Relaxed point defects in HfSn2O6 (Pmma)

Each is one defect in a periodic cell, named by the atoms that it adds and removes. Nearby atoms may have rearranged, and its site needn't be the most stable one. Unless it was free, the lattice is the bulk crystal's, which may come from another functional.

O in place of one Hf atom (Hf15O97Sn32, charge -1, atomic moments summing to 0.9 μB), loosely relaxed in r2SCAN:
144
Lattice="6.7727 -6.4135 0 6.7727 6.4135 0 0 0 20.3146" pbc="T T T"
O 5.096 -3.208 0.396
O 5.116 -0.004 0.4
O 11.805 -0.007 0.404
O 5.078 3.221 0.406
O 2.986 -1.545 1.63
Hf 8.459 3.221 1.633
Hf 8.46 -3.19 1.701
Hf 5.086 -1.586 1.713
Hf 11.834 -1.606 1.721
Hf 8.457 0.006 1.661
O 2.995 1.59 1.706
Hf 5.074 1.608 1.686
O 7.142 1.622 1.715
O 9.777 1.624 1.728
Hf 11.832 1.605 1.719
O 7.149 4.838 1.698
O 7.131 -4.801 1.761
O 7.131 -1.57 1.808
O 9.784 -1.579 1.792
Hf 1.667 0.036 1.826
O 5.042 -3.195 3.044
O 5.038 0.012 3.047
O 5.073 3.202 3.048
O 11.869 0.01 3.054
O 8.467 -3.203 3.831
O 1.689 0.016 3.824
O 8.469 0.02 3.787
O 8.472 3.237 3.773
O 6.398 -4.801 5.124
Sn 5.076 -3.199 5.097
O 3.753 -1.594 5.129
O 6.39 -1.594 5.111
Sn 8.463 -1.579 5.1
O 10.537 -1.594 5.125
Sn 5.076 0.009 5.098
Sn 11.85 0.008 5.104
O 3.754 1.609 5.139
O 6.393 1.612 5.108
Sn 8.464 1.616 5.08
O 10.535 1.612 5.121
Sn 5.075 3.212 5.097
O 6.398 4.817 5.115
Sn 8.461 4.801 5.131
Sn 8.462 -4.777 5.16
O 8.46 -3.174 6.445
O 1.686 0.005 6.427
O 8.462 0.017 6.415
O 8.46 3.198 6.419
O 5.093 -3.202 7.161
O 5.093 0.005 7.161
O 11.868 0.006 7.164
O 5.094 3.213 7.161
Sn 5.095 -4.805 8.472
O 7.164 -4.805 8.478
Sn 8.478 -3.197 8.487
O 3.021 -1.602 8.46
Sn 5.093 -1.599 8.469
O 7.16 -1.596 8.485
O 9.797 -1.596 8.474
Sn 1.705 0.003 8.479
Sn 8.478 0.004 8.469
O 3.02 1.608 8.465
Sn 5.093 1.608 8.468
O 7.161 1.606 8.481
O 9.796 1.606 8.47
Sn 8.477 3.206 8.472
Sn 5.094 4.816 8.47
O 7.163 4.812 8.471
O 5.091 -3.202 9.773
O 5.084 0.003 9.77
O 11.868 0.003 9.773
O 5.089 3.211 9.77
O 8.488 -3.202 10.533
O 1.716 0.001 10.524
O 8.489 -0.007 10.523
O 8.488 3.206 10.518
O 6.417 -4.812 11.811
Sn 5.1 -3.209 11.836
Sn 1.714 -1.609 11.829
O 3.783 -1.608 11.816
O 6.414 -1.605 11.818
O 10.557 -1.602 11.822
Sn 5.097 -0.001 11.83
Sn 11.872 0 11.837
Sn 1.715 1.605 11.837
O 3.781 1.603 11.808
O 6.413 1.601 11.803
Sn 8.486 1.595 11.825
O 10.558 1.602 11.813
Sn 5.097 3.205 11.831
O 6.415 4.809 11.812
Sn 8.487 -1.601 11.852
O 8.485 -3.21 13.138
O 1.714 -0.006 13.119
O 8.488 0.009 13.138
O 8.486 3.192 13.113
O 5.109 -3.225 13.888
O 5.095 -0.001 13.873
O 11.875 -0.001 13.888
O 5.097 3.193 13.874
O 7.161 -4.827 15.147
O 3.05 -1.639 15.105
O 7.159 -1.591 15.118
O 9.818 -1.594 15.137
O 3.033 1.594 15.136
O 7.159 4.777 15.102
Sn 5.109 -4.82 15.212
Sn 8.483 -3.218 15.215
Sn 5.109 -1.613 15.183
Sn 1.717 -0.008 15.18
Sn 8.488 -0.01 15.221
Sn 5.09 1.594 15.193
O 7.165 1.595 15.177
O 9.813 1.598 15.181
Sn 8.488 3.197 15.176
Sn 5.105 4.799 15.186
O 5.087 -0.018 16.51
O 11.888 -0.01 16.545
O 5.093 3.199 16.513
O 5.117 -3.22 16.551
O 1.706 -0.239 17.135
O 8.426 -3.081 17.176
O 8.495 3.175 17.241
O 8.505 0.003 17.268
Hf 8.402 4.808 18.442
Hf 8.411 -1.758 18.548
Hf 5.023 -3.104 18.634
O 6.359 -1.603 18.609
O 10.514 -1.647 18.621
Hf 11.759 -0.135 18.624
Hf 5.032 0.055 18.597
O 6.438 1.594 18.593
Hf 8.486 1.551 18.61
O 10.646 1.598 18.596
Hf 5 3.115 18.604
O 6.368 4.784 18.617
O 3.734 -1.609 18.681
O 3.826 1.574 18.663
O 6.561 -4.962 18.861
O 7.892 -5.102 19.139
O 8.503 0.021 19.943
O 1.353 0.138 19.877
O 8.487 3.182 19.914
O 8.406 -3.001 20.081

O in place of one Hf atom (Hf15O97Sn32, charge -3, atomic moments summing to 0.9 μB), loosely relaxed in r2SCAN:
144
Lattice="6.7727 -6.4135 0 6.7727 6.4135 0 0 0 20.3146" pbc="T T T"
O 5.078 -3.186 0.418
O 5.064 -0.009 0.413
O 11.845 -0.005 0.412
O 5.066 3.224 0.416
Hf 8.46 0.006 1.642
Hf 8.463 3.219 1.632
Hf 5.078 -4.802 1.679
Hf 8.458 -3.185 1.657
Hf 5.081 -1.594 1.711
Hf 11.835 -1.593 1.702
Hf 5.069 1.611 1.678
O 7.139 1.618 1.738
O 9.781 1.618 1.744
O 7.14 -4.792 1.824
O 3.001 -1.599 1.815
O 7.128 -1.563 1.822
O 9.79 -1.566 1.819
Hf 1.684 0.033 1.804
O 3.003 1.617 1.805
O 7.149 4.823 1.774
O 5.065 -3.208 3.056
O 5.06 0.024 3.058
O 11.86 0.019 3.057
O 5.082 3.208 3.053
O 8.462 -3.19 3.845
O 1.688 0.018 3.84
O 8.461 0.026 3.801
O 8.455 3.22 3.798
O 6.393 -4.802 5.149
Sn 8.46 -4.774 5.13
Sn 5.076 -3.199 5.082
O 3.753 -1.595 5.136
O 6.386 -1.589 5.135
Sn 8.46 -1.578 5.085
O 10.534 -1.59 5.138
Sn 5.073 0.01 5.084
Sn 11.847 0.01 5.083
O 3.754 1.612 5.15
O 6.388 1.614 5.141
Sn 8.458 1.616 5.081
O 10.53 1.614 5.141
Sn 5.072 3.216 5.08
O 6.395 4.82 5.134
Sn 8.46 4.807 5.108
O 8.458 -3.175 6.445
O 1.687 0.009 6.427
O 8.459 0.015 6.423
O 8.459 3.208 6.426
O 5.079 -3.195 7.157
O 5.076 0.01 7.159
O 11.854 0.01 7.158
O 5.079 3.218 7.157
Sn 5.08 -4.799 8.459
O 7.149 -4.802 8.474
Sn 8.465 -3.194 8.476
O 3.009 -1.598 8.465
Sn 5.078 -1.592 8.46
O 7.145 -1.592 8.479
O 9.785 -1.592 8.474
Sn 11.851 -1.592 8.459
Sn 1.692 0.005 8.468
Sn 8.465 0.006 8.465
O 3.008 1.612 8.47
Sn 5.077 1.615 8.46
O 7.147 1.61 8.474
O 9.783 1.61 8.471
Sn 8.465 3.212 8.467
O 7.148 4.815 8.469
O 5.079 -3.197 9.764
O 5.074 0.009 9.765
O 11.855 0.009 9.764
O 5.078 3.217 9.764
O 8.472 -3.192 10.521
O 1.698 0.002 10.514
O 8.471 0.005 10.516
O 8.471 3.211 10.514
O 6.403 -4.806 11.783
Sn 8.472 -4.802 11.831
Sn 5.085 -3.204 11.832
Sn 1.699 -1.604 11.839
O 3.769 -1.601 11.792
O 6.399 -1.597 11.793
O 10.542 -1.597 11.795
Sn 5.083 0.006 11.833
Sn 11.858 0.006 11.832
O 3.766 1.608 11.785
O 6.399 1.607 11.785
Sn 8.471 1.606 11.836
O 10.542 1.608 11.787
Sn 5.083 3.209 11.832
O 6.4 4.812 11.79
Sn 8.471 -1.589 11.852
O 8.47 -3.205 13.118
O 1.699 0.005 13.107
O 8.471 0.019 13.128
O 8.47 3.201 13.116
O 5.092 -3.216 13.859
O 5.076 0.009 13.861
O 11.867 0.009 13.859
O 5.08 3.197 13.859
O 7.154 -4.814 15.096
O 3.032 -1.627 15.067
O 7.142 -1.578 15.061
O 9.803 -1.579 15.066
O 3.019 1.602 15.1
O 7.148 1.608 15.145
O 9.797 1.608 15.148
O 7.141 4.788 15.065
Sn 5.1 -4.812 15.203
Sn 8.471 -3.204 15.21
Sn 5.091 -1.607 15.188
Sn 1.7 0.003 15.187
Sn 8.472 -0.002 15.24
Sn 5.073 1.602 15.205
Sn 8.472 3.208 15.214
Sn 5.083 4.807 15.185
O 5.109 -3.209 16.483
O 5.091 -0.009 16.484
O 11.854 -0.009 16.483
O 5.071 3.209 16.484
O 8.461 -3.023 17.143
O 1.7 -0.209 17.13
O 8.462 3.196 17.245
O 8.468 0.026 17.256
O 3.785 -1.666 18.534
Hf 1.691 -1.551 18.465
O 6.317 -4.838 18.625
Hf 5.18 -3.247 18.599
Hf 8.464 -1.759 18.574
O 6.394 -1.59 18.623
O 10.537 -1.594 18.622
Hf 5.009 0.008 18.587
Hf 11.909 0.011 18.587
O 3.839 1.579 18.602
O 6.408 1.599 18.612
Hf 8.464 1.574 18.606
O 10.52 1.602 18.598
Hf 4.979 3.163 18.598
O 6.377 4.76 18.556
O 8.467 3.22 19.939
O 1.002 0.009 20.005
O 8.467 0.022 19.956
O 8.457 -3.02 20.081
O 2.386 -0.105 20.051

O in place of one Sn atom (Hf16O97Sn31, charge -2), loosely relaxed in r2SCAN:
144
Lattice="6.7727 -6.4135 0 6.7727 6.4135 0 0 0 20.3146" pbc="T T T"
O 5.101 0.029 0.348
O 5.113 -3.205 0.359
O 11.889 0.036 0.365
O 5.094 3.217 0.351
O 7.171 -4.786 1.646
O 3.052 -1.609 1.598
O 7.165 -1.552 1.571
O 9.832 -1.545 1.575
O 3.042 1.618 1.647
O 7.164 4.792 1.575
Hf 5.124 -4.786 1.713
Hf 8.502 -3.189 1.732
Hf 5.109 -1.576 1.686
Hf 8.493 0.021 1.656
Hf 5.092 1.622 1.714
O 7.171 1.625 1.653
O 9.823 1.623 1.652
Hf 8.497 3.231 1.702
Hf 5.115 4.825 1.686
Hf 1.716 0.018 1.79
O 5.123 -3.181 3.027
O 5.101 0.007 2.994
O 5.099 3.243 2.996
O 11.92 0.02 3.05
O 8.479 -2.942 3.618
O 1.636 -0.211 3.666
O 8.532 0.063 3.728
O 8.531 3.202 3.764
Sn 8.452 -1.576 5.003
Sn 5.071 -3.113 5.097
Sn 1.69 -1.555 5.108
O 3.768 -1.58 5.086
O 6.377 -1.518 5.085
Sn 11.89 -0.039 5.117
Sn 5.029 0.065 5.092
O 3.816 1.628 5.132
O 6.463 1.61 5.08
Sn 8.506 1.618 5.085
O 10.636 1.605 5.088
Sn 5.045 3.173 5.086
O 6.364 4.762 5.105
O 10.52 -1.6 5.156
O 6.446 -4.667 5.277
O 7.893 -4.46 5.702
O 8.069 -3.208 6.393
O 8.492 -0.018 6.392
O 8.524 3.174 6.419
O 1.648 -0.254 6.55
O 5.043 -3.202 7.182
O 5.078 -0.027 7.193
O 11.859 -0.022 7.18
O 5.105 3.194 7.187
O 9.738 -1.672 8.412
Sn 8.408 -3.265 8.528
Sn 5.045 -1.616 8.492
O 7.129 -1.631 8.513
Sn 1.665 -0.054 8.471
Sn 8.444 -0.033 8.451
O 2.969 1.593 8.488
Sn 5.043 1.584 8.457
O 7.132 1.571 8.496
O 9.763 1.565 8.492
Sn 11.825 1.586 8.47
Sn 8.446 3.18 8.465
Sn 5.06 4.773 8.48
O 7.108 -4.848 8.561
O 3.003 -1.662 8.623
O 7.108 4.741 8.631
O 5.089 -3.235 9.799
O 5.062 -0.005 9.801
O 11.784 -0.031 9.786
O 5.012 3.17 9.802
O 8.473 -0.034 10.536
O 8.461 -3.228 10.573
O 1.694 -0.013 10.554
O 8.462 3.162 10.55
Sn 5.075 -3.222 11.845
Sn 5.071 -0.013 11.845
Sn 11.844 -0.016 11.839
Sn 8.46 1.578 11.842
Sn 5.072 3.19 11.844
O 6.386 4.794 11.841
Sn 8.46 4.782 11.829
O 6.389 -4.83 11.855
O 3.76 -1.621 11.86
O 6.39 -1.616 11.85
Sn 8.457 -1.62 11.859
O 10.527 -1.619 11.868
Sn 1.685 1.573 11.865
O 3.754 1.588 11.883
O 6.389 1.587 11.854
O 10.532 1.588 11.863
O 8.456 -3.224 13.167
O 1.686 -0.031 13.163
O 8.461 -0.013 13.159
O 8.461 3.189 13.157
O 5.092 -3.217 13.899
O 5.093 -0.009 13.899
O 11.861 -0.008 13.898
O 5.093 3.199 13.898
Sn 5.093 -4.817 15.212
O 7.159 -4.817 15.203
Sn 8.476 -3.212 15.227
O 3.026 -1.609 15.196
Sn 5.093 -1.61 15.21
O 7.158 -1.607 15.2
O 9.796 -1.607 15.191
Sn 1.704 -0.008 15.228
Sn 8.476 -0.004 15.221
O 3.023 1.597 15.193
Sn 5.091 1.598 15.209
O 7.159 1.6 15.207
O 9.797 1.599 15.2
Sn 8.476 3.205 15.218
Sn 5.092 4.806 15.21
O 7.156 4.805 15.205
O 5.094 -3.209 16.521
O 5.09 -0.003 16.518
O 11.866 -0.004 16.523
O 5.086 3.205 16.518
O 8.485 -3.199 17.26
O 1.712 -0.001 17.265
O 8.484 0.002 17.255
O 8.484 3.225 17.258
O 6.412 -4.801 18.573
Hf 5.099 -3.201 18.619
Hf 1.711 -1.585 18.635
O 3.786 -1.599 18.588
O 6.41 -1.593 18.579
Hf 8.484 -1.602 18.608
O 10.558 -1.59 18.584
Hf 5.095 0.01 18.614
Hf 11.874 0.01 18.622
Hf 1.711 1.605 18.629
O 3.783 1.61 18.574
O 6.411 1.614 18.567
Hf 8.484 1.62 18.578
O 10.557 1.61 18.573
Hf 5.093 3.212 18.615
O 6.408 4.814 18.586
O 8.489 -3.192 19.877
O 1.709 0.009 19.893
O 8.488 0.029 19.878
O 8.495 3.196 19.893

O in place of one Sn atom (Hf16O97Sn31, charge -4), loosely relaxed in r2SCAN:
144
Lattice="6.7727 -6.4135 0 6.7727 6.4135 0 0 0 20.3146" pbc="T T T"
O 5.051 -3.208 0.321
O 5.075 0.043 0.337
O 11.852 0.016 0.333
O 5.086 3.202 0.347
O 7.103 -4.741 1.445
O 3.026 -1.639 1.492
O 7.127 -1.564 1.528
O 9.793 -1.566 1.546
O 3.019 1.616 1.61
O 9.777 1.612 1.639
O 7.14 4.803 1.629
Hf 5.094 -4.791 1.71
Hf 5.069 -1.595 1.672
Hf 11.839 -1.586 1.699
Hf 1.67 0.03 1.733
Hf 8.457 -0.006 1.74
Hf 5.061 1.612 1.749
O 7.144 1.616 1.671
Hf 8.451 -3.202 1.763
Hf 8.476 3.227 1.751
O 5.073 -3.176 2.984
O 5.096 -0.027 2.986
O 11.825 0.01 2.982
O 5.083 3.243 2.99
O 8.456 -2.917 3.617
O 1.089 0.55 3.567
O 2.219 -0.414 3.66
O 8.473 -0.014 3.763
O 8.491 3.206 3.79
Sn 5.13 -3.22 5.121
O 6.381 -1.551 5.116
O 10.588 -1.554 5.112
Sn 5.035 0.024 5.108
Sn 11.923 0.038 5.099
O 3.859 1.612 5.078
O 6.458 1.606 5.09
Sn 8.476 1.572 5.1
O 10.488 1.599 5.092
Sn 5.049 3.19 5.104
O 6.415 4.782 5.065
O 6.302 -4.779 5.201
O 3.811 -1.67 5.2
Sn 8.477 -1.685 5.155
Sn 1.718 -1.614 5.24
O 8.475 -0.008 6.441
O 8.495 -3.085 6.514
O 1.687 -0.131 6.501
O 8.464 3.149 6.475
O 5.072 -3.191 7.234
O 5.1 -0.005 7.217
O 11.851 -0.02 7.214
O 5.113 3.222 7.209
Sn 8.472 -3.202 8.443
Sn 1.698 -0.004 8.44
Sn 5.109 -4.812 8.467
Sn 5.086 -1.601 8.504
Sn 8.473 -0.007 8.473
Sn 5.068 1.606 8.469
Sn 8.474 3.202 8.506
Sn 5.087 4.811 8.502
O 7.158 -4.812 8.598
O 3.026 -1.629 8.613
O 7.142 -1.577 8.621
O 9.804 -1.578 8.628
O 3.018 1.601 8.594
O 7.152 1.599 8.557
O 9.795 1.597 8.555
O 7.145 4.78 8.617
O 5.085 -3.218 9.83
O 5.076 0.013 9.826
O 11.866 0.012 9.826
O 5.081 3.196 9.824
O 8.467 -3.204 10.56
O 1.695 -0.001 10.562
O 8.467 0.016 10.577
O 8.47 3.197 10.588
Sn 8.464 -4.807 11.838
Sn 8.464 -1.602 11.84
O 6.396 -4.808 11.9
Sn 5.079 -3.205 11.851
Sn 1.692 -1.595 11.851
O 3.761 -1.6 11.892
O 6.394 -1.598 11.891
O 10.535 -1.6 11.887
Sn 5.077 0.004 11.851
Sn 11.852 0.003 11.851
O 3.76 1.607 11.895
O 6.394 1.607 11.901
Sn 8.465 1.603 11.873
O 10.534 1.605 11.902
Sn 5.077 3.208 11.851
O 6.394 4.811 11.891
O 8.462 -3.202 13.17
O 1.689 0.007 13.175
O 8.461 -0.003 13.18
O 8.461 3.215 13.182
O 5.074 -3.199 13.906
O 5.072 0.01 13.908
O 11.846 0.005 13.908
O 5.071 3.214 13.909
Sn 5.07 -4.801 15.215
O 7.137 -4.804 15.209
Sn 8.457 -3.2 15.226
O 3.005 -1.596 15.203
Sn 5.069 -1.593 15.214
O 7.136 -1.596 15.203
O 9.778 -1.596 15.205
Sn 11.842 -1.596 15.219
Sn 1.685 0.006 15.233
Sn 8.457 0.005 15.233
O 3.004 1.61 15.211
Sn 5.069 1.614 15.221
O 7.138 1.611 15.209
O 9.777 1.61 15.206
Sn 8.458 3.214 15.235
O 7.137 4.816 15.206
O 5.065 -3.195 16.514
O 5.071 0.008 16.519
O 11.844 0.009 16.517
O 5.071 3.217 16.523
O 8.456 -3.184 17.254
O 1.687 0.002 17.262
O 8.459 0.012 17.26
O 8.464 3.227 17.264
O 6.386 -4.795 18.543
Hf 8.456 -4.788 18.624
Hf 5.072 -3.197 18.62
Hf 1.688 -1.588 18.643
O 3.758 -1.591 18.569
O 6.386 -1.591 18.571
Hf 8.462 -1.588 18.635
O 10.536 -1.586 18.564
Hf 5.073 0.014 18.629
Hf 11.852 0.013 18.625
O 3.758 1.612 18.555
O 6.385 1.615 18.551
Hf 8.457 1.619 18.617
O 10.53 1.612 18.558
Hf 5.069 3.216 18.637
O 6.387 4.817 18.57
O 8.492 -3.185 19.856
O 1.668 0.019 19.876
O 8.457 0.033 19.889
O 8.434 3.202 19.897

O in place of one Sn atom (Hf16O97Sn31, charge -1, atomic moments summing to 0.9 μB), loosely relaxed in r2SCAN:
144
Lattice="6.7727 -6.4135 0 6.7727 6.4135 0 0 0 20.3146" pbc="T T T"
O 5.112 -3.208 0.374
O 5.102 0.023 0.361
O 11.882 0.029 0.378
O 5.095 3.211 0.363
O 3.05 -1.61 1.622
O 7.168 -1.557 1.598
O 9.827 -1.558 1.615
Hf 8.495 0.019 1.644
O 7.166 4.793 1.594
Hf 5.121 -4.792 1.708
O 7.169 -4.79 1.658
Hf 8.499 -3.195 1.732
Hf 5.111 -1.579 1.684
O 3.042 1.619 1.666
Hf 5.095 1.617 1.717
O 7.172 1.62 1.666
O 9.822 1.621 1.665
Hf 8.496 3.227 1.687
Hf 5.117 4.814 1.682
Hf 1.718 0.018 1.784
O 5.126 -3.187 3.047
O 5.104 -0.001 3.009
O 5.104 3.239 3.008
O 11.912 0.015 3.06
O 8.436 -2.988 3.652
O 1.625 -0.175 3.682
O 8.537 0.071 3.732
O 8.531 3.208 3.766
Sn 8.436 -1.561 4.978
Sn 5.045 -3.102 5.094
O 3.744 -1.561 5.124
Sn 1.671 -1.546 5.08
O 6.372 -1.531 5.119
Sn 11.837 -0.072 5.101
Sn 5.028 0.068 5.091
O 3.806 1.622 5.138
O 6.457 1.611 5.091
Sn 8.498 1.631 5.081
O 10.648 1.608 5.104
Sn 5.039 3.163 5.085
O 6.354 4.767 5.127
O 10.493 -1.625 5.161
O 6.501 -4.685 5.275
O 7.918 -4.505 5.586
O 8.098 -3.316 6.354
O 8.498 -0.017 6.38
O 8.515 3.212 6.41
O 1.583 -0.148 6.531
O 5.054 -3.209 7.167
O 5.081 -0.019 7.189
O 11.861 -0.013 7.162
O 5.103 3.193 7.184
O 9.739 -1.676 8.393
Sn 8.447 -0.032 8.442
O 7.111 -4.836 8.549
O 2.994 -1.632 8.543
Sn 5.052 -1.614 8.476
O 7.141 -1.647 8.458
Sn 1.666 -0.032 8.509
O 2.973 1.595 8.486
Sn 5.055 1.587 8.461
O 7.14 1.576 8.48
O 9.761 1.573 8.468
Sn 11.82 1.589 8.469
Sn 8.446 3.187 8.461
Sn 5.062 4.778 8.469
Sn 8.421 -3.263 8.553
O 7.121 4.768 8.573
O 5.073 -3.223 9.785
O 5.068 -0.012 9.792
O 11.791 -0.029 9.774
O 5.03 3.18 9.794
O 8.471 -0.035 10.522
O 8.469 3.179 10.537
O 8.463 -3.225 10.581
O 1.696 -0.011 10.565
O 6.391 -4.826 11.838
Sn 5.076 -3.219 11.845
O 6.393 -1.616 11.838
Sn 5.075 -0.011 11.846
Sn 11.847 -0.014 11.841
O 6.393 1.589 11.834
Sn 8.462 1.582 11.833
O 10.534 1.589 11.84
Sn 5.076 3.193 11.845
O 6.39 4.798 11.832
Sn 8.462 4.784 11.848
O 3.761 -1.617 11.851
Sn 8.461 -1.613 11.868
O 10.53 -1.616 11.856
Sn 1.688 1.578 11.886
O 3.757 1.591 11.867
O 8.458 -3.217 13.171
O 1.687 -0.028 13.169
O 8.463 -0.005 13.155
O 8.463 3.185 13.154
O 5.092 -3.217 13.898
O 5.097 -0.008 13.898
O 11.862 -0.006 13.897
O 5.096 3.199 13.897
Sn 5.095 -4.817 15.219
O 7.161 -4.817 15.204
Sn 8.478 -3.212 15.236
O 3.026 -1.61 15.193
Sn 5.094 -1.61 15.215
O 7.16 -1.607 15.199
O 9.797 -1.607 15.19
Sn 1.705 -0.008 15.239
Sn 8.477 -0.004 15.225
O 3.024 1.597 15.192
Sn 5.093 1.598 15.216
O 7.16 1.599 15.209
O 9.798 1.599 15.201
Sn 8.477 3.204 15.224
Sn 5.093 4.806 15.214
O 7.159 4.804 15.203
O 5.096 -3.209 16.526
O 5.089 -0.005 16.523
O 11.868 -0.005 16.528
O 5.086 3.205 16.522
O 8.487 -3.205 17.269
O 1.714 0 17.274
O 8.486 -0.004 17.26
O 8.486 3.224 17.264
O 6.412 -4.804 18.586
Hf 5.099 -3.203 18.622
Hf 1.712 -1.587 18.636
O 3.786 -1.602 18.599
O 6.411 -1.596 18.59
Hf 8.485 -1.607 18.609
O 10.558 -1.594 18.595
Hf 5.095 0.007 18.618
Hf 11.874 0.007 18.624
Hf 1.712 1.602 18.64
O 3.783 1.607 18.587
O 6.412 1.61 18.576
Hf 8.485 1.616 18.575
O 10.558 1.607 18.581
Hf 5.094 3.209 18.618
O 6.409 4.812 18.597
O 8.487 -3.192 19.894
O 1.711 0.004 19.905
O 8.492 0.024 19.885
O 8.495 3.193 19.899

O in place of one Sn atom (Hf16O97Sn31, charge -3, atomic moments summing to 0.9 μB), loosely relaxed in r2SCAN:
144
Lattice="6.7727 -6.4135 0 6.7727 6.4135 0 0 0 20.3146" pbc="T T T"
O 5.033 -3.192 0.333
O 11.852 0.026 0.339
O 5.055 0.052 0.349
O 5.067 3.202 0.356
O 7.118 -4.738 1.458
O 7.124 -1.548 1.539
O 3 -1.585 1.576
O 9.789 -1.552 1.565
Hf 1.665 0.054 1.6
O 7.143 4.826 1.622
Hf 5.079 -4.782 1.703
Hf 5.072 -1.582 1.68
Hf 11.83 -1.581 1.694
Hf 8.455 0.012 1.745
O 2.995 1.607 1.664
O 7.141 1.633 1.686
O 9.771 1.63 1.659
Hf 8.448 -3.169 1.753
Hf 5.063 1.62 1.76
Hf 8.465 3.239 1.759
O 5.08 -3.174 2.979
O 5.091 -0.019 2.992
O 11.836 0.017 2.98
O 5.089 3.253 2.991
O 8.435 -2.959 3.62
O 0.803 0.255 3.579
O 2.056 -0.264 3.719
O 8.471 -0.026 3.766
O 8.484 3.244 3.81
O 3.854 1.59 5.04
O 6.318 -4.796 5.133
Sn 5.127 -3.224 5.106
O 3.79 -1.655 5.133
O 6.378 -1.565 5.109
O 10.58 -1.566 5.087
Sn 5.056 0.02 5.118
Sn 11.909 0.021 5.108
O 6.461 1.604 5.089
Sn 8.479 1.554 5.107
O 10.496 1.6 5.08
Sn 5.039 3.178 5.11
O 6.411 4.759 5.109
Sn 8.476 -1.709 5.157
Sn 8.49 4.75 5.323
O 8.48 -0.023 6.436
O 8.503 -3.116 6.5
O 1.692 -0.125 6.495
O 8.486 3.103 6.501
O 5.072 -3.199 7.21
O 5.1 -0.01 7.211
O 11.852 -0.018 7.204
O 5.101 3.21 7.206
Sn 8.479 -3.207 8.431
Sn 1.702 -0.003 8.439
Sn 5.111 -4.814 8.472
Sn 5.092 -1.607 8.502
Sn 8.478 -0.009 8.475
Sn 5.072 1.6 8.481
Sn 8.479 3.189 8.536
Sn 5.092 4.806 8.501
O 7.159 -4.814 8.578
O 3.028 -1.635 8.596
O 7.147 -1.582 8.601
O 9.809 -1.58 8.611
O 3.022 1.595 8.586
O 7.154 1.591 8.555
O 9.802 1.59 8.56
O 7.153 4.773 8.596
O 5.091 -3.218 9.82
O 5.08 0.005 9.822
O 11.879 0.007 9.818
O 5.089 3.196 9.821
O 8.473 -3.201 10.545
O 1.699 -0.005 10.552
O 8.472 0.016 10.575
O 8.474 3.197 10.597
Sn 5.087 -3.205 11.847
Sn 8.473 -1.602 11.835
Sn 5.084 0.005 11.849
Sn 11.861 0.005 11.846
Sn 1.7 1.609 11.826
O 6.405 -4.806 11.892
Sn 1.7 -1.592 11.854
O 3.769 -1.601 11.888
O 6.401 -1.598 11.887
O 10.543 -1.598 11.882
O 3.767 1.608 11.887
O 6.402 1.607 11.9
Sn 8.473 1.6 11.876
O 10.543 1.606 11.894
Sn 5.084 3.209 11.85
O 6.403 4.811 11.891
O 8.472 -3.203 13.162
O 1.698 0.014 13.17
O 8.471 -0.006 13.181
O 8.472 3.217 13.182
O 5.081 -3.195 13.905
O 5.077 0.014 13.909
O 11.855 0.009 13.906
O 5.077 3.217 13.91
Sn 5.079 -4.796 15.209
O 7.146 -4.798 15.213
Sn 8.465 -3.194 15.214
O 3.012 -1.592 15.215
Sn 5.078 -1.588 15.211
O 7.144 -1.592 15.209
O 9.786 -1.592 15.215
Sn 11.851 -1.591 15.214
Sn 1.692 0.01 15.223
Sn 8.465 0.008 15.234
O 3.011 1.615 15.221
Sn 5.078 1.618 15.219
O 7.146 1.615 15.214
O 9.785 1.613 15.215
Sn 8.466 3.216 15.228
O 7.146 4.819 15.213
O 5.074 -3.191 16.519
O 5.082 0.012 16.525
O 11.855 0.015 16.52
O 5.079 3.222 16.528
O 8.458 -3.174 17.249
O 1.685 0.007 17.26
O 8.462 0.022 17.269
O 8.465 3.222 17.268
O 6.392 -4.789 18.563
Hf 8.461 -4.765 18.584
Hf 5.073 -3.191 18.616
Hf 1.691 -1.599 18.603
O 3.758 -1.584 18.572
O 6.391 -1.587 18.588
Hf 8.465 -1.577 18.633
O 10.538 -1.58 18.571
Hf 5.078 0.018 18.626
Hf 11.851 0.016 18.616
O 3.759 1.615 18.555
O 6.391 1.623 18.575
Hf 8.462 1.621 18.628
O 10.533 1.618 18.568
Hf 5.068 3.219 18.633
O 6.393 4.822 18.587
O 8.503 -3.186 19.854
O 1.69 0.022 19.873
O 8.462 0.037 19.904
O 8.455 3.222 19.913
